Relaxed structures from a DFT study of Y on In's site in In2O3 (Ia-3); on the In site with 6 O at a mean 2.19 Å

They can include metastable forms, forms that only their symmetry keeps from distorting, and reference structures, such as a clean host or a free molecule. Many lattices were held, and may come from another functional. Learned potentials proposed many of the starting structures, and made any amorphous part.

A supercell with the defect (63 In, 96 O and 1 Y atoms, charge +1, net moment 1 μB), relaxed in HSE06:
160
Lattice="0 -10.157 -10.157 0 -10.157 10.157 -10.157 0 10.157" pbc="T T T"
In -2.197 -10.167 -7.63
In -0.002 -7.619 -7.29
O -0.974 -11.574 -6.431
O -1.415 -8.804 -6.096
In -0.001 -15.226 -5.085
In -2.536 -12.351 -5.079
In -5.041 -10.14 -5.091
O -1.421 -13.888 -4.105
O -3.605 -8.806 -4.112
O -4.095 -11.573 -3.734
O -1.331 -11.126 -3.665
O -0.966 -6.462 -3.737
In 0.001 -12.699 -2.882
In -2.196 -15.24 -2.548
In -2.863 -10.157 -2.539
In -2.197 -5.074 -2.53
In -5.042 -12.708 -2.191
O -3.723 -14.281 -1.414
O -6.352 -11.16 -1.39
O -1.331 -9.188 -1.413
O -0.966 -13.851 -1.342
O -4.095 -8.741 -1.344
O -0.979 -3.673 -1.337
O -1.413 -16.663 -0.989
O -3.605 -11.508 -0.966
O -1.421 -6.426 -0.973
In -2.525 -13.05 0.01
In -7.583 -12.387 0.035
In -5.041 -10.173 0.012
In -2.536 -7.963 0
In -5.081 -5.083 0.002
In -0.001 -5.089 0.008
In -2.546 -2.89 0.005
O -3.664 -16.567 0.978
O -1.414 -11.51 1.018
O -6.495 -8.822 0.958
O -3.659 -6.423 0.969
O -1.423 -1.346 0.96
O -0.987 -18.899 1.265
O -4.107 -13.815 1.345
O -4.113 -3.658 1.345
O -1.341 -14.277 1.422
O -6.042 -11.578 1.358
O -8.804 -11.142 1.441
O -3.732 -9.186 1.431
O -0.974 -8.74 1.353
O -6.428 -6.051 1.421
O -1.346 -4.109 1.423
In -0.002 -12.696 2.212
In -5.081 -7.617 2.19
In -0.001 -2.551 2.201
In -2.887 -15.236 2.539
In -7.27 -10.151 2.538
In -2.888 -5.078 2.539
In -2.197 -10.147 2.552
In -5.091 -12.705 2.881
In -0.001 -7.607 2.879
In -5.081 -2.54 2.889
O -8.819 -9.18 3.645
O -3.732 -0.971 3.648
O -4.107 -16.656 3.734
O -1.341 -16.194 3.656
O -6.425 -14.263 3.659
O -9.187 -13.807 3.743
O -3.742 -11.131 3.655
O -6.058 -8.728 3.731
O -4.113 -6.499 3.734
O -1.346 -6.048 3.655
O -6.428 -4.106 3.657
O -0.987 -11.572 3.814
O -3.665 -13.905 4.1
O -6.499 -11.498 4.113
O -1.423 -8.811 4.119
O -8.741 -6.417 4.101
O -3.66 -3.734 4.11
In -2.575 -12.378 5.044
In -2.526 -17.421 5.068
In -5.086 -15.236 5.075
In -7.621 -13.037 5.082
In -10.155 -10.157 5.066
In -5.095 -10.15 5.061
In -7.627 -7.956 5.076
In -2.547 -7.267 5.073
In -5.083 -5.072 5.075
In -7.615 -2.885 5.071
O -6.489 -16.562 6.048
O -3.681 -8.814 6.042
O -6.504 -6.419 6.044
O -1.413 -13.807 6.067
O -8.735 -11.496 6.052
O -6.042 -13.8 6.42
O -4.066 -11.595 6.408
O -9.194 -8.728 6.414
O -0.979 -6.484 6.415
O -6.048 -3.652 6.427
O -6.352 -19.311 6.468
O -3.723 -16.189 6.492
O -8.81 -14.266 6.502
O -6.421 -9.189 6.503
O -3.739 -6.052 6.496
O -8.807 -4.116 6.497
O -1.247 -10.981 6.691
In -5.042 -17.761 7.269
In -5.089 -7.605 7.264
In -7.266 -15.231 7.616
In -7.971 -10.157 7.618
In -3 -10.156 7.618
In -7.266 -5.083 7.619
In -10.116 -17.738 7.918
In -5.089 -12.707 7.971
In -10.155 -7.613 7.961
O -1.25 -9.33 8.551
O -8.807 -16.198 8.738
O -3.738 -14.262 8.739
O -6.421 -11.125 8.732
O -8.811 -6.047 8.734
O -6.048 -16.661 8.808
O -9.194 -11.586 8.822
O -4.07 -8.718 8.828
O -6.043 -6.513 8.815
O -9.154 -1.496 8.868
O -8.775 -18.953 9.207
O -6.504 -13.895 9.191
O -3.682 -11.5 9.195
O -8.735 -8.818 9.184
O -6.49 -3.752 9.187
In -7.616 -17.429 10.164
In -10.152 -15.247 10.162
In -7.626 -12.358 10.16
In -10.155 -10.157 10.167
In -5.096 -10.164 10.175
In -2.574 -7.937 10.19
In -7.622 -7.277 10.154
In -5.083 -5.078 10.159
In -10.126 -0.045 10.173
O -8.74 -13.897 11.135
O -6.5 -8.816 11.123
O -8.733 -3.749 11.141
O -9.194 -16.662 11.499
O -6.058 -11.585 11.505
O -9.187 -6.506 11.494
O -8.819 -11.134 11.591
O -3.741 -9.183 11.58
O -6.425 -6.051 11.577
In -5.091 -7.609 12.354
In -7.964 -15.236 12.696
In -7.27 -10.163 12.697
In -7.963 -5.078 12.696
O -8.804 -9.171 13.795
O -9.194 -13.809 13.894
O -6.041 -8.736 13.877
O -6.495 -11.492 14.278
O -8.734 -6.407 14.252
In -10.153 -15.225 15.232
In -10.126 -10.112 15.219
In -7.582 -7.926 15.2
O -8.775 -11.518 16.184
O -9.155 -8.661 16.524
In -10.116 -12.733 17.475
Y -7.93 -10.157 17.774
